Relaxed surfaces of Ti3O (P312)

Miller indices refer to the conventional cell with roughly a = 5.1 Å, c = 14.2 Å. A slab's termination, or an adsorbate's site, needn't be the most stable one. Unless it was free, the lattice is the bulk crystal's, which may come from another functional.

A (11-23) slab (30 O and 90 Ti atoms), relaxed in r2SCAN:
120
Lattice="8.8872 0 0 -4.4436 16.1697 0 0 0 24.0655" pbc="T T F"
O 0.02 6.596 7.348
O 4.43 1.211 7.353
O 7.429 1.218 7.361
Ti 1.48 5.105 7.448
O 5.901 6.588 7.353
Ti 5.909 10.487 7.448
O 1.459 12.007 7.365
O 4.465 11.992 7.358
Ti -1.467 15.879 7.443
Ti 4.427 5.104 7.454
Ti 7.414 5.172 7.465
Ti 0.01 10.506 7.452
Ti 2.958 10.584 7.483
Ti 4.472 15.902 7.453
Ti 1.482 15.962 7.462
Ti -0.079 2.711 7.747
Ti 3.046 2.69 7.741
Ti 4.532 8.088 7.75
Ti -3.036 13.474 7.738
Ti 0.075 13.497 7.744
Ti 5.924 2.672 7.826
Ti -1.485 8.043 7.814
Ti 1.388 8.096 7.751
Ti 2.967 13.465 7.832
Ti 7.426 0.939 9.582
Ti 1.48 0.973 9.635
Ti 4.418 0.955 9.591
Ti 0.025 6.345 9.59
Ti 5.902 6.322 9.584
Ti 2.961 6.364 9.626
Ti -1.479 11.733 9.626
Ti 4.458 11.741 9.591
Ti 1.476 11.752 9.592
O 0.014 2.457 9.797
O 2.945 2.461 9.8
O 4.428 7.848 9.799
O 1.498 7.855 9.798
O -2.943 13.236 9.797
O -0.022 13.238 9.794
Ti 1.482 3.962 9.922
Ti 2.962 9.354 9.923
Ti -1.486 14.745 9.916
Ti 4.4 3.957 9.953
Ti 7.443 3.954 9.953
Ti 0.028 9.345 9.958
Ti 5.896 9.341 9.958
Ti 1.436 14.745 9.952
Ti 4.49 14.745 9.951
Ti -0.038 2.142 11.863
Ti 2.995 2.134 11.864
Ti 5.928 2.175 11.898
Ti 1.449 7.522 11.859
Ti 4.478 7.524 11.864
Ti -1.487 7.555 11.902
Ti -2.994 12.919 11.863
Ti 0.027 12.924 11.862
Ti 2.96 12.958 11.891
O 4.441 3.663 12.033
O 7.401 3.663 12.033
O 5.926 9.048 12.035
O -0.002 9.05 12.036
O 1.483 14.449 12.03
O 4.442 14.446 12.029
Ti -0.038 5.185 12.202
Ti 2.995 5.193 12.202
Ti 5.928 5.152 12.168
Ti -1.483 10.539 12.175
Ti 1.449 10.578 12.203
Ti 4.471 10.573 12.204
Ti 2.957 15.941 12.164
Ti -2.994 15.975 12.207
Ti 0.034 15.972 12.201
Ti 1.482 3.365 14.144
Ti 4.4 3.369 14.112
Ti 7.443 3.372 14.112
Ti 0.046 8.752 14.114
Ti 2.958 8.751 14.149
Ti 5.879 8.751 14.114
Ti -1.481 14.143 14.143
Ti 1.452 14.156 14.107
Ti 4.472 14.152 14.107
O 0.014 4.869 14.269
O 2.945 4.866 14.266
O 1.501 10.26 14.269
O 4.422 10.259 14.271
O -2.945 15.642 14.268
O -0.016 15.649 14.266
Ti 2.961 0.963 14.439
Ti 1.48 6.354 14.431
Ti 2.965 11.763 14.439
Ti 0.025 0.982 14.476
Ti 5.902 1.005 14.482
Ti -1.462 6.388 14.484
Ti 4.418 6.372 14.474
Ti -2.968 11.745 14.473
Ti 0.014 11.755 14.475
Ti 5.924 4.655 16.24
Ti -1.476 10.032 16.234
Ti -0.079 4.616 16.319
Ti 3.046 4.636 16.324
Ti 1.408 10.023 16.327
Ti 4.519 9.999 16.321
Ti -3.056 15.401 16.315
Ti 0.088 15.408 16.316
Ti 2.959 15.454 16.252
Ti 1.48 2.222 16.618
Ti 4.427 2.223 16.612
Ti 7.414 2.155 16.601
Ti 5.925 7.535 16.604
Ti 0.028 7.595 16.613
Ti 2.976 7.618 16.623
Ti -1.486 12.912 16.583
Ti 1.465 13.009 16.617
Ti 4.453 12.991 16.613
O 0.02 0.731 16.718
O 5.901 0.739 16.713
O -1.458 6.109 16.704
O 4.43 6.116 16.712
O -2.985 11.49 16.701
O 0.021 11.505 16.708

A (0001) slab (6 O and 18 Ti atoms), relaxed in r2SCAN with the first 10 atoms held:
24
Lattice="5.131 0 0 -2.5655 4.4436 0 0 0 28.9226" pbc="T T F"
O 0 0 12.095
O 2.566 1.481 12.098
Ti 3.434 0.028 13.355
Ti 0.872 1.456 13.355
Ti 3.39 2.96 13.355
Ti -0.823 1.484 15.578
Ti 1.692 2.989 15.578
Ti -0.869 4.414 15.578
O 0 0 16.834
O 0 2.962 16.834
O 2.566 1.481 7.649
Ti 3.391 0.041 8.623
Ti 0.906 1.486 8.623
Ti 3.4 2.916 8.623
Ti 1.693 0.032 10.838
Ti 4.257 1.45 10.838
Ti 1.747 2.961 10.838
Ti 0.818 1.48 18.093
Ti -1.693 2.995 18.093
Ti 0.874 4.412 18.093
Ti 1.66 0.005 20.308
Ti 4.296 1.435 20.308
Ti 1.74 3.003 20.308
O 0 0 21.282

A (11-22) slab (30 O and 90 Ti atoms), relaxed in r2SCAN with the first 45 atoms held:
120
Lattice="8.8872 0 0 0 15.1179 0 0 0 26.4128" pbc="T T F"
O 0 1.741 11.017
O 2.962 1.741 11.017
Ti 1.484 3.202 11.365
Ti 4.414 3.218 11.409
Ti 7.433 3.22 11.413
Ti 0.028 5.59 11.433
Ti 5.899 5.589 11.429
Ti 2.96 5.605 11.474
O 1.481 7.068 11.823
O 4.444 7.07 11.822
Ti 0.023 8.543 12.214
Ti 2.962 8.529 12.176
Ti 5.902 8.543 12.214
Ti 1.458 10.929 12.234
Ti 4.467 10.929 12.234
Ti 7.406 10.943 12.272
O 0 12.402 12.626
O 5.925 12.404 12.625
Ti 2.989 1.134 13.035
Ti 8.858 1.136 13.039
Ti 1.456 13.883 13.019
Ti 4.471 13.881 13.015
Ti 7.404 13.866 12.974
Ti 5.927 1.151 13.083
O 4.444 2.612 13.431
O 7.406 2.612 13.431
Ti 2.989 4.09 13.826
Ti 5.927 4.073 13.778
Ti 8.858 4.089 13.822
Ti 1.456 6.46 13.842
Ti 4.471 6.461 13.846
Ti 7.404 6.476 13.887
O 0 7.94 14.236
O 5.925 7.938 14.236
Ti 1.458 9.413 14.628
Ti 4.467 9.413 14.627
Ti 7.406 9.4 14.59
Ti 0.023 11.8 14.647
Ti 5.902 11.8 14.647
Ti 2.962 11.813 14.685
O 1.481 13.275 15.038
O 4.444 13.273 15.039
Ti 2.96 14.737 15.387
Ti 0.028 14.752 15.429
Ti 5.899 14.753 15.432
Ti 0.071 6.798 7.476
Ti 2.963 6.814 7.52
Ti 5.854 6.806 7.476
Ti 1.478 9.174 7.492
Ti 4.448 9.185 7.5
Ti 7.403 9.222 7.587
O 0.011 10.652 7.635
O 5.915 10.665 7.642
Ti 1.402 12.063 8.232
Ti 4.528 12.079 8.241
Ti 7.415 12.03 8.318
Ti 0.027 14.504 8.308
Ti 2.975 14.494 8.298
Ti 5.927 14.564 8.335
O 4.434 0.866 8.415
O 7.436 0.87 8.424
Ti 3.032 2.257 9.012
Ti 8.827 2.275 9.02
Ti 5.929 2.233 9.071
Ti 4.436 4.747 9.063
Ti 1.499 4.76 9.06
Ti 7.412 4.785 9.098
O 0.003 6.192 9.418
O 5.925 6.189 9.415
Ti 7.406 7.623 9.838
Ti 1.44 7.656 9.823
Ti 4.483 7.653 9.822
Ti 0.02 10.072 9.816
Ti 2.965 10.065 9.837
Ti 5.914 10.079 9.818
O 1.501 11.529 10.232
O 4.424 11.529 10.23
Ti 1.483 0.308 10.649
Ti 4.422 0.292 10.603
Ti 7.427 0.28 10.593
Ti 0.045 12.997 10.608
Ti 2.962 13.002 10.565
Ti 5.885 12.993 10.611
Ti 4.403 2.03 15.444
Ti 7.444 2.023 15.439
Ti 1.487 2.024 15.48
O 0.015 3.478 15.814
O 2.95 3.485 15.822
Ti 1.477 4.93 16.203
Ti 4.417 4.943 16.248
Ti 7.424 4.929 16.24
Ti 0.018 7.336 16.235
Ti 5.896 7.333 16.225
Ti 2.956 7.338 16.269
O 1.463 8.804 16.638
O 4.459 8.799 16.645
Ti 2.964 10.248 16.898
Ti 1.39 12.747 17.02
Ti 4.533 12.75 17.021
Ti 7.404 12.815 16.95
Ti 0.028 10.339 17.161
Ti 5.899 10.339 17.159
O 0.021 14.171 17.61
O 5.903 14.178 17.609
Ti 1.487 0.529 17.749
Ti 4.425 0.531 17.739
Ti 7.414 0.466 17.71
Ti 5.926 2.972 17.741
Ti 8.819 2.925 17.805
Ti 3.041 2.954 17.825
O 4.445 4.345 18.426
O 7.432 4.323 18.408
Ti 0.02 5.8 18.515
Ti 5.945 5.759 18.49
Ti 2.987 5.827 18.59
Ti 1.479 8.229 18.595
Ti 4.434 8.206 18.596
Ti 7.411 8.317 18.655
O 5.891 9.398 18.947
O 0.034 9.408 18.976

A (2-1-13) slab (30 O and 90 Ti atoms), relaxed in r2SCAN with the first 48 atoms held:
120
Lattice="8.8872 0 0 4.4436 16.1697 0 0 0 25.0942" pbc="T T F"
O 1.481 0.502 10.972
O 4.444 0.504 10.973
O 5.925 5.898 10.975
O 8.887 5.897 10.974
O 4.444 11.285 10.974
O 7.406 11.285 10.974
Ti 2.962 3.968 11.906
Ti 5.902 3.987 11.87
Ti 8.91 3.987 11.871
Ti 4.414 9.373 11.868
Ti 7.433 9.375 11.864
Ti 10.371 9.351 11.908
Ti 11.847 14.738 11.905
Ti 5.899 14.76 11.863
Ti 8.915 14.758 11.866
Ti 2.962 1.211 12.298
Ti 5.902 1.192 12.333
Ti 8.91 1.192 12.333
Ti 4.471 6.591 12.338
Ti 7.404 6.612 12.299
Ti 10.343 6.589 12.341
Ti 5.927 11.998 12.295
Ti 8.858 11.976 12.336
Ti 11.876 11.974 12.34
O 1.481 4.677 13.232
O 4.444 4.675 13.231
O 2.962 10.064 13.23
O 8.887 10.064 13.23
O 4.444 15.453 13.229
O 10.368 15.451 13.228
Ti 1.458 2.766 14.127
Ti 4.467 2.766 14.127
Ti 2.989 8.154 14.12
Ti 8.858 8.152 14.124
Ti 4.471 13.537 14.122
Ti 10.343 13.539 14.119
Ti 7.406 2.747 14.162
Ti 5.927 8.13 14.165
Ti 7.404 13.516 14.161
Ti 2.96 5.39 14.555
Ti 5.899 5.368 14.597
Ti 8.915 5.369 14.594
Ti 4.414 10.755 14.592
Ti 7.433 10.753 14.596
Ti 10.371 10.777 14.551
Ti 5.902 16.141 14.589
Ti 8.91 16.141 14.589
Ti 11.849 16.16 14.554
Ti 1.455 1.049 7.446
Ti 4.445 1.114 7.435
Ti 5.911 6.506 7.43
Ti 8.897 6.501 7.434
Ti 7.426 11.842 7.442
Ti 4.436 11.898 7.429
Ti 7.406 1.096 7.502
Ti 2.971 6.44 7.526
Ti 10.36 11.876 7.504
Ti 5.856 3.589 7.843
Ti 8.959 3.577 7.83
Ti 4.509 8.975 7.843
Ti 8.815 14.356 7.836
Ti 7.407 8.924 7.939
Ti 10.311 8.984 7.869
Ti 5.922 14.297 7.945
Ti 11.91 14.376 7.87
Ti 2.963 3.544 7.953
O 5.929 1.708 8.745
O 8.879 1.711 8.746
O 10.373 7.097 8.741
O 8.89 12.489 8.75
O 11.843 12.483 8.74
O 4.443 7.105 8.753
Ti 1.445 5.205 9.618
Ti 4.475 5.209 9.625
Ti 7.405 5.224 9.582
Ti 3 10.577 9.586
Ti 5.924 10.643 9.603
Ti 8.863 10.596 9.625
Ti 4.465 15.985 9.623
Ti 7.405 16.021 9.596
Ti 10.329 15.962 9.584
Ti 7.406 2.413 10.043
Ti 10.372 13.176 10.048
Ti 1.44 2.402 10.063
Ti 4.491 2.402 10.071
Ti 2.957 7.791 10.05
Ti 5.877 7.812 10.075
Ti 8.939 7.793 10.076
Ti 4.382 13.181 10.078
Ti 7.459 13.2 10.071
O 5.911 3.41 15.45
O 7.422 8.799 15.45
O 8.917 14.184 15.448
O 8.94 3.421 15.491
O 4.396 8.815 15.494
O 5.875 14.208 15.492
Ti 4.361 6.955 16.444
Ti 5.867 12.342 16.435
Ti 5.958 1.568 16.47
Ti 8.974 1.57 16.455
Ti 7.374 6.942 16.469
Ti 8.901 12.317 16.464
Ti 1.726 3.978 16.616
Ti 7.398 4.153 16.623
Ti 2.706 9.353 16.614
Ti 5.942 9.535 16.62
Ti 4.14 14.76 16.58
Ti 7.434 14.895 16.616
Ti 3.046 1.448 16.708
Ti 10.314 6.808 16.714
Ti 11.822 12.21 16.71
Ti 4.626 4.047 16.887
Ti 8.724 9.39 16.889
Ti 10.206 14.787 16.908
O 4.475 13.106 17.545
O 1.506 2.294 17.554
O 4.546 2.294 17.609
O 8.798 7.638 17.614
O 2.958 7.706 17.561
O 10.305 13.037 17.618

A (10-13) slab (24 O and 72 Ti atoms), relaxed in r2SCAN with the first 33 atoms held:
96
Lattice="5.131 0 0 2.5655 19.4919 0 0 0 27.0698" pbc="T T F"
Ti 3.434 2.329 11.705
Ti 6.003 8.832 11.714
Ti 3.388 15.345 11.69
O 2.566 0.418 11.913
O 5.131 6.918 11.915
O 2.566 13.414 11.914
Ti 4.303 4.991 12.139
Ti 1.692 11.503 12.116
Ti 4.306 17.977 12.134
Ti 0.868 1.348 12.752
Ti 3.434 7.855 12.756
Ti 6 14.31 12.794
O 5.131 12.401 12.994
Ti 1.697 3.962 13.236
Ti 4.308 10.473 13.214
Ti 6.824 16.948 13.231
Ti 3.394 0.319 13.85
Ti 3.439 13.336 13.834
Ti 5.956 6.822 13.858
O 5.131 4.893 14.077
O 5.131 17.882 14.072
Ti 4.263 2.981 14.283
Ti 1.696 9.438 14.318
Ti 4.263 15.971 14.273
Ti 5.954 12.306 14.932
Ti 3.434 18.782 14.947
Ti 3.438 5.793 14.956
O 2.566 3.879 15.157
O 5.131 10.375 15.155
O 2.566 16.871 15.154
Ti 1.737 1.952 15.381
Ti 4.258 8.464 15.357
Ti 6.872 14.938 15.375
Ti 5.845 12.79 7.543
O 2.36 4.574 7.595
Ti 3.286 6.298 7.557
O 4.914 11.06 7.592
Ti 3.318 19.405 7.566
Ti 1.719 2.64 8.022
Ti 4.266 9.144 8.025
Ti 6.725 15.515 7.983
Ti 0.751 5.36 8.541
Ti 3.306 11.852 8.534
Ti 5.888 18.414 8.513
O 5.12 3.464 8.643
O 2.531 9.952 8.637
O 5.142 16.459 8.656
Ti 4.372 1.554 8.909
Ti 1.782 8.037 8.916
Ti 4.232 14.561 8.856
Ti 3.357 4.239 9.475
Ti 5.907 10.733 9.469
Ti 3.42 17.288 9.454
O 2.528 15.4 9.779
Ti 1.708 0.546 10.014
Ti 4.26 7.059 10.014
Ti 6.83 13.493 10.007
Ti 0.794 3.367 10.626
Ti 3.335 9.867 10.626
Ti 5.991 16.354 10.601
O 5.123 1.427 10.85
O 2.549 7.93 10.853
Ti 1.695 6.023 11.028
Ti 6.834 19 11
Ti 4.272 12.503 11.068
Ti 0.859 4.798 16.005
Ti 5.98 17.798 16.009
Ti 3.425 11.28 16.063
O 2.573 9.361 16.22
Ti 1.78 7.418 16.441
Ti 4.267 0.929 16.476
Ti 4.261 13.917 16.461
Ti 3.43 3.805 17.069
Ti 5.986 10.241 17.05
Ti 3.401 16.784 17.054
O 2.599 1.902 17.282
O 2.594 14.861 17.292
Ti 4.328 6.546 17.61
Ti 6.83 12.973 17.604
Ti 1.708 0.014 17.659
Ti 0.886 2.732 18.212
Ti 3.317 9.234 18.159
Ti 6.003 15.7 18.197
O 5.112 0.831 18.435
O 2.568 7.33 18.431
O 5.105 13.811 18.405
Ti 1.8 5.432 18.545
Ti 4.365 11.862 18.555
Ti 6.898 18.384 18.557
Ti 5.97 8.163 19.049
Ti 3.524 1.786 19.083
Ti 3.53 14.804 19.089
Ti 4.395 4.499 19.541
O 5.326 6.233 19.479
Ti 1.803 10.874 19.503
Ti 4.355 17.375 19.525

A (10-11) slab (18 O and 54 Ti atoms), relaxed in r2SCAN with the first 28 atoms held:
72
Lattice="5.131 0 0 2.5655 14.8986 0 0 0 27.0497" pbc="T T F"
Ti 1.741 1.553 11.217
Ti 4.263 6.536 11.196
Ti 6.874 11.491 11.214
O 2.566 7.725 11.591
Ti 6 8.935 11.941
Ti 3.394 3.951 11.964
Ti 3.388 13.889 11.963
Ti 1.737 6.088 12.632
Ti 4.259 1.105 12.653
Ti 4.262 11.04 12.658
O 2.566 2.312 13.004
O 2.566 12.248 13.005
Ti 0.869 3.503 13.4
Ti 3.39 8.484 13.383
Ti 6 13.438 13.407
Ti 1.697 0.679 14.016
Ti 6.823 10.615 14.018
Ti 4.262 5.639 14.067
O 5.131 1.872 14.418
O 2.566 6.843 14.42
O 5.131 11.806 14.418
Ti 3.434 3.075 14.769
Ti 6.003 8.036 14.819
Ti 3.439 13.013 14.768
Ti 1.697 5.211 15.437
Ti 4.306 0.228 15.458
Ti 4.308 10.166 15.455
O 5.131 6.4 15.833
O 4.711 9 7.509
Ti 3.529 0.351 7.875
Ti 0.996 5.299 7.889
Ti 3.421 10.314 7.907
Ti 4.276 7.378 8.427
Ti 1.612 2.394 8.511
Ti 6.702 12.362 8.541
O 5.181 3.731 8.722
O 5.15 13.699 8.735
Ti 5.924 9.777 8.984
Ti 3.44 4.771 9.134
Ti 3.42 14.74 9.132
Ti 4.277 2.051 9.746
Ti 4.282 11.995 9.761
Ti 1.729 6.98 9.851
O 5.141 8.153 10.146
O 2.576 3.188 10.169
O 2.585 13.132 10.181
Ti 0.883 4.401 10.545
Ti 6.024 14.347 10.533
Ti 3.469 9.381 10.596
Ti 0.839 2.615 16.198
Ti 3.462 7.603 16.202
Ti 5.982 12.552 16.203
Ti 4.259 4.772 16.882
Ti 1.695 9.698 16.898
Ti 4.244 14.665 16.887
O 5.122 0.989 17.26
O 5.135 10.925 17.254
Ti 3.422 2.122 17.665
Ti 5.946 7.073 17.678
Ti 3.438 12.064 17.693
Ti 1.71 4.334 18.29
Ti 4.303 9.33 18.305
Ti 6.841 14.276 18.286
O 2.536 0.447 18.686
O 5.108 5.425 18.694
O 2.559 10.392 18.693
Ti 0.962 1.804 18.904
Ti 3.512 6.778 18.92
Ti 6.101 11.715 18.911
Ti 4.144 3.877 19.51
Ti 1.622 8.83 19.545
Ti 4.164 13.797 19.549

A (11-22) slab (30 O and 90 Ti atoms), relaxed in r2SCAN:
120
Lattice="8.8872 0 0 0 15.1179 0 0 0 26.7468" pbc="T T F"
Ti 0.051 8.467 7.527
Ti 2.949 8.586 7.58
Ti 6.127 8.562 7.552
O 1.457 9.94 7.596
O 4.514 9.87 7.567
Ti 0.05 11.267 8.222
Ti 5.87 11.257 8.231
Ti 2.976 11.236 8.271
Ti 1.48 13.723 8.304
Ti 4.47 13.674 8.281
Ti 7.423 13.662 8.266
O 2.982 0.023 8.406
O 8.875 0.024 8.39
Ti 4.368 1.426 8.999
Ti 7.474 1.409 8.992
Ti 5.931 3.831 9.024
Ti 8.853 3.821 9.028
Ti 1.475 1.379 9.066
Ti 2.961 3.851 9.067
O 4.444 5.247 9.242
O 1.449 5.231 9.264
Ti 2.936 6.717 9.535
Ti 0.023 6.733 9.695
Ti 5.866 6.751 9.691
Ti 4.476 9.205 9.732
Ti 1.496 9.24 9.772
Ti 7.423 9.231 9.777
O 5.949 10.693 10.227
O 8.872 10.696 10.213
Ti 4.479 12.14 10.589
Ti 1.437 12.153 10.594
Ti 7.405 12.162 10.571
Ti 2.986 14.531 10.561
Ti 8.859 14.546 10.577
Ti 5.919 14.55 10.619
O 4.452 0.88 10.995
O 7.383 0.886 10.997
Ti 5.915 2.35 11.327
Ti 1.452 4.715 11.34
Ti 4.448 4.74 11.34
Ti 2.99 2.334 11.368
Ti 8.837 2.343 11.359
Ti 7.389 4.753 11.389
O 5.906 6.203 11.724
O 8.882 6.192 11.727
Ti 1.46 7.642 12.11
Ti 4.43 7.648 12.103
Ti 7.393 7.644 12.072
Ti 0.032 10.063 12.193
Ti 2.954 10.085 12.249
Ti 5.884 10.056 12.195
O 1.476 11.539 12.608
O 4.437 11.534 12.606
Ti 2.95 12.998 12.94
Ti 1.474 0.285 13.024
Ti 4.403 0.26 12.991
Ti 7.429 0.251 12.986
Ti 0.025 13.013 12.998
Ti 5.879 13.018 13.007
O 2.949 1.741 13.373
O 8.875 1.741 13.373
Ti 1.474 3.198 13.723
Ti 0.025 5.588 13.749
Ti 5.879 5.583 13.74
Ti 4.403 3.223 13.755
Ti 7.429 3.232 13.761
Ti 2.95 5.603 13.807
O 1.476 7.062 14.138
O 4.437 7.067 14.141
Ti 2.954 8.516 14.498
Ti 0.032 8.538 14.553
Ti 5.884 8.545 14.552
Ti 1.46 10.959 14.637
Ti 4.43 10.952 14.643
Ti 7.393 10.957 14.674
O 5.906 12.397 15.023
O 8.882 12.409 15.019
Ti 2.99 1.149 15.379
Ti 5.915 1.133 15.42
Ti 8.837 1.14 15.388
Ti 7.389 13.848 15.358
Ti 1.452 13.886 15.407
Ti 4.448 13.861 15.407
O 4.452 2.603 15.752
O 7.383 2.597 15.75
Ti 5.919 4.051 16.128
Ti 2.986 4.07 16.185
Ti 8.859 4.055 16.17
Ti 1.437 6.447 16.153
Ti 7.405 6.439 16.176
Ti 4.479 6.461 16.157
O 5.949 7.908 16.52
O 8.872 7.905 16.534
Ti 1.496 9.361 16.975
Ti 4.476 9.395 17.015
Ti 7.423 9.37 16.969
Ti 5.866 11.85 17.056
Ti 0.023 11.868 17.051
Ti 2.936 11.884 17.212
O 1.449 13.37 17.483
O 4.444 13.354 17.504
Ti 1.475 2.104 17.681
Ti 4.368 2.057 17.748
Ti 2.961 14.75 17.68
Ti 5.931 14.77 17.722
Ti 8.853 14.78 17.719
Ti 7.474 2.074 17.755
O 2.982 3.46 18.341
O 8.875 3.459 18.357
Ti 1.48 4.877 18.443
Ti 4.47 4.927 18.466
Ti 7.423 4.939 18.481
Ti 0.05 7.334 18.524
Ti 5.87 7.344 18.516
Ti 2.976 7.365 18.476
O 1.457 8.661 19.151
O 4.514 8.731 19.179
Ti 2.949 10.014 19.166
Ti 6.127 10.038 19.195
Ti 0.051 10.133 19.22

A (10-12) slab (18 O and 54 Ti atoms), relaxed in r2SCAN with the first 30 atoms held:
72
Lattice="5.131 0 0 0 16.7692 0 0 0 26.0329" pbc="T T F"
Ti 3.434 0.383 11.146
Ti 4.262 3.041 11.116
Ti 4.262 8.623 11.118
Ti 4.306 14.224 11.093
Ti 3.39 5.967 11.173
Ti 3.388 11.556 11.167
O 2.566 4.118 11.761
O 2.566 9.704 11.759
Ti 1.697 2.281 12.332
Ti 1.692 7.868 12.327
Ti 0.872 5.17 12.449
Ti 0.869 10.754 12.45
Ti 1.693 13.426 12.369
Ti 0.828 16.355 12.422
O 0 3.331 13.016
O 0 8.919 13.015
O 0 14.506 13.013
Ti 4.303 1.483 13.608
Ti 4.308 7.07 13.604
Ti 4.263 12.669 13.58
Ti 3.434 4.413 13.66
Ti 3.439 9.999 13.658
Ti 3.434 15.558 13.698
O 2.566 13.723 14.27
Ti 1.697 0.686 14.884
Ti 0.825 3.612 14.941
Ti 1.696 6.268 14.886
Ti 0.823 9.201 14.935
Ti 1.741 11.869 14.861
Ti 0.868 14.797 14.915
Ti 1.603 10.99 7.523
Ti 0.756 8.268 7.575
Ti 0.956 13.855 7.557
O 4.968 6.58 7.962
O 5.13 12.098 7.962
Ti 4.251 10.263 8.538
Ti 3.405 13.048 8.638
Ti 3.354 7.535 8.734
Ti 4.157 15.693 8.683
Ti 3.478 1.911 8.767
Ti 4.361 4.788 8.783
O 2.577 0.179 9.208
O 2.599 5.675 9.205
O 2.546 11.237 9.299
Ti 1.845 3.856 9.829
Ti 1.698 15.075 9.792
Ti 0.842 1.129 9.864
Ti 0.84 6.617 9.851
Ti 1.7 9.413 9.873
Ti 0.874 12.346 9.911
O 0.004 16.083 10.476
O 0.002 1.79 15.487
O 5.126 7.345 15.556
Ti 4.255 11.068 16.114
Ti 3.415 14.001 16.144
Ti 4.253 0.019 16.215
Ti 3.396 2.781 16.236
Ti 4.293 5.523 16.154
Ti 3.431 8.353 16.239
O 2.589 12.168 16.733
O 2.517 0.958 16.836
O 2.564 6.475 16.823
Ti 0.901 1.972 17.288
Ti 1.669 4.737 17.261
Ti 0.974 7.733 17.344
Ti 1.755 15.833 17.316
Ti 1.721 10.363 17.388
Ti 0.861 13.131 17.474
O 5.123 11.31 18.066
Ti 4.176 9.563 18.475
Ti 3.531 12.487 18.502
Ti 4.364 15.057 18.458

A (10-10) slab (18 O and 54 Ti atoms), relaxed in r2SCAN with the first 24 atoms held:
72
Lattice="5.131 0 0 0 14.2205 0 0 0 26.5543" pbc="T T F"
Ti 0.823 1.256 11.794
Ti 4.259 3.479 11.821
O 2.566 4.736 11.796
Ti 0.869 5.991 11.819
Ti 4.262 8.229 11.819
O 2.566 9.484 11.796
Ti 0.872 10.741 11.821
Ti 4.308 12.964 11.794
Ti 1.697 3.479 13.25
Ti 3.434 10.741 13.25
O 0 0 13.277
Ti 3.435 1.256 13.306
O 0 4.739 13.277
Ti 3.434 5.991 13.254
Ti 1.697 8.229 13.254
O 0 9.482 13.277
Ti 1.696 12.964 13.306
Ti 0.873 1.256 14.732
Ti 4.258 12.964 14.732
O 2.566 0 14.758
Ti 4.306 3.479 14.761
Ti 0.828 5.991 14.759
Ti 4.303 8.229 14.759
Ti 0.825 10.741 14.761
Ti 3.629 1.169 7.445
O 0.005 4.729 7.444
Ti 3.561 5.868 7.437
Ti 1.57 8.353 7.437
O 5.126 9.492 7.444
Ti 1.502 13.051 7.445
Ti 1.542 3.527 7.459
Ti 3.589 10.693 7.459
O 2.566 0 8.751
Ti 4.211 3.443 8.771
O 2.545 4.728 8.792
Ti 0.902 6.035 8.751
Ti 4.229 8.185 8.751
O 2.586 9.493 8.792
Ti 0.92 10.777 8.771
Ti 0.858 1.231 8.878
Ti 4.273 12.99 8.878
Ti 3.427 1.218 10.293
Ti 1.714 3.506 10.323
Ti 3.398 5.962 10.316
Ti 1.733 8.259 10.316
Ti 3.417 10.714 10.323
Ti 1.704 13.002 10.293
O 0 0 10.354
Ti 3.406 1.227 16.239
O 5.128 4.734 16.201
O 0.003 9.486 16.201
Ti 1.725 12.994 16.239
Ti 1.707 3.517 16.263
Ti 3.427 5.957 16.263
Ti 1.704 8.264 16.263
Ti 3.424 10.703 16.263
Ti 4.276 3.501 17.682
Ti 0.863 5.969 17.671
Ti 4.268 8.252 17.671
Ti 0.855 10.72 17.682
O 2.566 0 17.779
Ti 0.917 1.291 17.802
O 2.581 4.751 17.813
O 2.55 9.469 17.813
Ti 4.214 12.93 17.802
O 0 0 19.126
Ti 3.589 1.198 19.104
Ti 1.514 3.579 19.114
Ti 3.63 5.97 19.102
Ti 1.501 8.251 19.102
Ti 3.617 10.642 19.114
Ti 1.542 13.022 19.104
